Relaxed point defects in PNO (I212121)

Each is one defect in a periodic cell, named by the atoms that it adds and removes. Nearby atoms may have rearranged, and its site needn't be the most stable one. Unless it was free, the lattice is the bulk crystal's, which may come from another functional.

Si in place of one P atom (N24O24P23Si, charge +1), loosely relaxed in r2SCAN:
72
Lattice="4.4464 -4.7728 7.0246 -4.4464 4.7728 7.0246 -4.4464 -9.5456 0" pbc="T T T"
N 0.473 -2.038 1.654
N -0.631 -4.57 1.904
N -4.919 -9.018 2.031
N -3.974 -7.689 2.031
P -4.498 -6.229 2.65
P 0.055 -0.932 2.648
O -1.086 -6.556 3.477
O -3.36 -5.625 3.534
O -1.09 -1.53 3.527
O -3.366 -0.602 3.482
O -3.24 -9.976 3.568
O -5.65 -6.732 3.568
P -2.186 -10.74 4.494
P -2.173 -6.056 4.522
P -6.705 -5.967 4.494
P -2.274 -1.103 4.521
N 1.48 -2.434 5.049
N -5.928 -4.727 5.05
N -1.624 -4.785 5.221
N -2.821 -2.375 5.218
N -2.722 -7.254 5.337
N 1.555 -7.181 5.256
N -1.723 0.094 5.336
N -1.532 -9.675 5.419
N -2.912 2.513 5.418
P -6.596 -3.592 5.89
P 2.145 -3.57 5.889
P -2.224 -3.58 6.004
P -2.171 -8.455 6.154
P -2.276 1.293 6.155
O -1.183 -12.418 6.769
O -7.72 -4.288 6.763
O 1.116 -4.149 6.943
O -5.569 -3.013 6.946
O 1.153 -9 7.021
O -3.339 -4.135 6.989
O -1.114 -3.025 6.996
O -5.601 1.836 7.023
O -3.355 -8.986 7.07
O -5.544 -7.719 7.077
O -1.103 -7.917 7.197
O -3.346 0.753 7.192
Si -0.004 -13.125 7.571
P -4.447 -8.353 8.044
P -0.003 -3.634 7.955
P -4.446 -3.527 7.953
P 0.063 -8.538 8.074
P -4.508 1.376 8.072
N -0.57 -4.911 8.65
N -3.877 -2.249 8.646
N -0.47 -9.899 8.678
N -3.794 -7.153 8.805
N -5.037 -4.718 8.769
N 0.594 -2.445 8.77
N -0.65 -0.009 8.803
N 0.633 -7.362 8.927
P 0.011 -6.056 9.537
P -4.416 -5.924 9.54
P -0.029 -1.238 9.539
P -4.459 -1.106 9.535
O -3.35 -10.201 10.511
O -1.129 -6.556 10.517
O -5.542 -6.507 10.51
O -3.319 -5.323 10.528
O -1.13 -1.838 10.523
O -3.319 -0.607 10.517
P -2.209 -5.929 11.489
P -2.237 -1.233 11.487
N -2.851 -7.131 12.261
N -1.553 -4.755 12.282
N -1.597 -0.029 12.259
P -2.224 -3.582 13.063

Si in place of one P atom (N24O24P23Si, atomic moments summing to 0.7 μB), loosely relaxed in r2SCAN:
72
Lattice="4.4464 -4.7728 7.0246 -4.4464 4.7728 7.0246 -4.4464 -9.5456 0" pbc="T T T"
Si -4.445 -8.352 0.883
N -0.651 -4.772 1.749
N -3.777 -7.14 1.814
N -0.661 -0.019 1.816
P -4.432 -5.951 2.584
P -0.01 -1.21 2.585
O -3.324 -10.126 3.5
O -5.568 -6.579 3.494
O -1.136 -6.534 3.514
O -3.309 -0.629 3.52
O -3.36 -5.342 3.593
O -1.082 -1.822 3.592
P -2.233 -10.739 4.485
P -6.656 -5.964 4.483
P -2.222 -5.952 4.523
P -2.218 -1.209 4.524
N -5.97 -4.763 5.196
N 1.527 -2.392 5.201
N -1.597 -9.556 5.281
N -2.851 -7.16 5.285
N 1.582 -7.16 5.253
N -1.572 -4.772 5.307
N -2.865 -2.391 5.307
N -1.59 0.002 5.283
N -2.844 2.4 5.282
P -6.643 -3.608 6.014
P 2.2 -3.55 6.014
P -2.223 -8.359 6.059
P -2.221 -3.583 6.082
P -2.22 1.201 6.057
O -1.163 -12.487 6.943
O -7.73 -4.218 6.937
O -3.335 -8.942 7.036
O 1.118 -8.946 7.004
O -5.558 -7.763 7.039
O -1.107 -7.773 7.034
O 1.091 -4.151 6.998
O -5.538 -3.008 7.005
O -3.34 0.615 7.027
O -5.565 1.785 7.009
O -3.325 -4.185 7.054
O -1.122 -2.98 7.058
P -4.445 -8.352 8.013
P 0.025 -8.348 7.99
P -4.455 -3.588 8.004
P 0.013 -3.573 8.004
P -4.468 1.189 7.989
N -0.593 -9.551 8.776
N -3.807 -7.162 8.792
N 0.658 -7.159 8.772
N -5.086 -4.778 8.79
N -0.604 -4.77 8.79
N -3.835 -2.391 8.788
N 0.645 -2.381 8.786
N -0.635 0 8.788
N -3.847 2.392 8.775
P -4.443 -5.966 9.567
P 0.024 -5.967 9.559
P -4.466 -1.194 9.558
P 0 -1.194 9.565
O -3.337 -10.154 10.544
O -5.555 -6.552 10.542
O -1.097 -6.557 10.52
O -3.325 -5.378 10.536
O -1.122 -1.781 10.53
O -3.351 -0.603 10.525
P -2.206 -5.972 11.503
P -2.237 -1.186 11.502
N -2.827 -7.165 12.28
N -1.575 -4.771 12.276
N -1.616 0.01 12.275
P -2.221 -3.58 13.045

Si in place of one P atom (N46O46P45Si, charge -1), loosely relaxed in r2SCAN:
138
Lattice="-8.8928 4.7728 -7.0246 -4.4464 -9.5456 7.0246 2.2232 7.1592 10.537" pbc="T T T"
P -8.934 3.575 -4.489
O -5.561 3.001 -3.521
O -7.794 4.152 -3.502
P -6.68 3.585 -2.545
N -10.492 -0.01 -1.752
N -6.041 0.001 -1.757
N -7.296 2.388 -1.754
N -6.037 4.775 -1.76
N -7.298 7.17 -1.743
P -6.67 1.196 -0.977
P -2.224 1.234 -0.998
P -6.667 5.968 -0.982
O -12.182 -4.217 -0.065
O -9.983 -2.994 -0.042
O -7.786 0.604 -0.003
O -3.357 0.617 -0.041
O -10.01 1.776 0
O -5.571 1.779 0.012
O -7.779 5.381 -0.001
O -5.554 6.552 0.001
P -8.906 -3.575 0.958
P -8.897 1.193 0.973
P -4.435 1.189 0.963
P -8.89 5.971 0.972
P -4.443 5.965 0.975
N -9.536 -4.775 1.73
N -3.802 -2.392 1.75
N -8.261 2.389 1.749
N -3.811 2.385 1.746
N -8.257 7.166 1.747
N -8.277 -2.389 1.755
N -0.712 -0.052 1.786
N -9.526 0.006 1.762
N -5.059 -0.003 1.755
N -5.075 4.771 1.753
P -8.903 -5.959 2.521
P -8.904 -1.196 2.536
P -4.428 -1.197 2.532
P -8.89 3.582 2.529
P -4.437 3.577 2.528
O -7.783 -5.352 3.476
O -10.014 -1.766 3.52
O -5.554 -1.789 3.496
O -7.779 -0.613 3.505
O -3.324 -0.628 3.521
O -10.003 2.997 3.504
O -5.555 2.989 3.501
O -1.102 3 3.523
O -7.776 4.166 3.506
O -3.334 4.162 3.51
O -5.556 7.774 3.501
O -7.775 8.94 3.507
O -1.1 -1.844 3.572
P -6.691 -5.965 4.464
P -11.125 -1.174 4.5
P -6.661 -1.199 4.475
P -2.215 -1.221 4.503
P -6.663 3.576 4.481
P -2.214 3.569 4.481
P -6.664 8.355 4.494
N -7.355 -7.161 5.202
N -6.022 -0.003 5.246
N -7.305 7.14 5.239
N -6.048 -4.781 5.257
N -7.292 -2.387 5.264
N -2.879 -2.396 5.292
N -10.462 0 5.291
N -1.595 -0.019 5.285
N -7.297 2.379 5.252
N -2.857 2.378 5.264
N -6.028 4.764 5.263
N -1.601 4.768 5.269
N -2.861 7.157 5.255
N -6.037 9.516 5.308
P -6.664 -3.586 6.043
P -6.664 1.184 6.029
P -2.224 1.186 6.043
P -6.668 5.962 6.033
P -2.23 5.964 6.038
P -2.237 -3.594 6.056
P -11.108 1.197 6.052
O -5.603 -7.714 6.961
O -7.781 -4.166 7.02
O -3.339 -4.179 7.042
O -5.556 -3.002 7.023
O -7.779 0.583 6.988
O -3.337 0.606 7.027
O -9.997 1.79 7.023
O -5.558 1.774 7.012
O -1.112 1.779 7.022
O -7.776 5.383 7.011
O -3.343 5.382 7.019
O -5.56 6.554 7.015
O -1.122 6.551 7.012
Si -4.447 -8.354 7.986
P -4.451 -3.584 8.019
P -8.868 1.197 7.982
P -4.448 1.198 7.997
P -8.892 5.954 7.997
P -4.451 5.971 7.997
P -0.002 5.982 7.994
N -8.198 2.389 8.723
N -9.509 4.747 8.748
N -3.736 -7.109 8.812
N -5.084 -4.743 8.832
N -8.257 -2.386 8.778
N -3.809 -2.369 8.766
N -9.509 0.008 8.765
N -5.083 0.01 8.783
N -0.628 0.005 8.779
N -3.815 2.393 8.772
N -5.08 4.777 8.778
N -0.628 4.781 8.773
N 0.615 7.184 8.753
P -8.891 3.542 9.539
P -4.408 -5.965 9.563
P -8.891 -1.187 9.551
P -4.446 -1.188 9.554
P -4.446 3.584 9.557
P 0.008 3.591 9.551
O -5.557 -1.777 10.532
O -7.777 -0.604 10.528
O -3.335 -0.603 10.537
O -5.544 2.995 10.542
O -1.107 2.995 10.523
O -3.329 4.171 10.529
O -3.349 -5.321 10.599
P -6.671 -1.192 11.509
P -2.221 -1.191 11.511
P -2.214 3.581 11.503
N -2.848 -2.386 12.288
N -6.042 0.002 12.287
N -1.585 0.003 12.284
N -2.847 2.388 12.28
P -2.218 1.196 13.066
O -3.335 -4.16 14.044
O -3.34 0.615 14.029
O -1.11 1.782 14.043
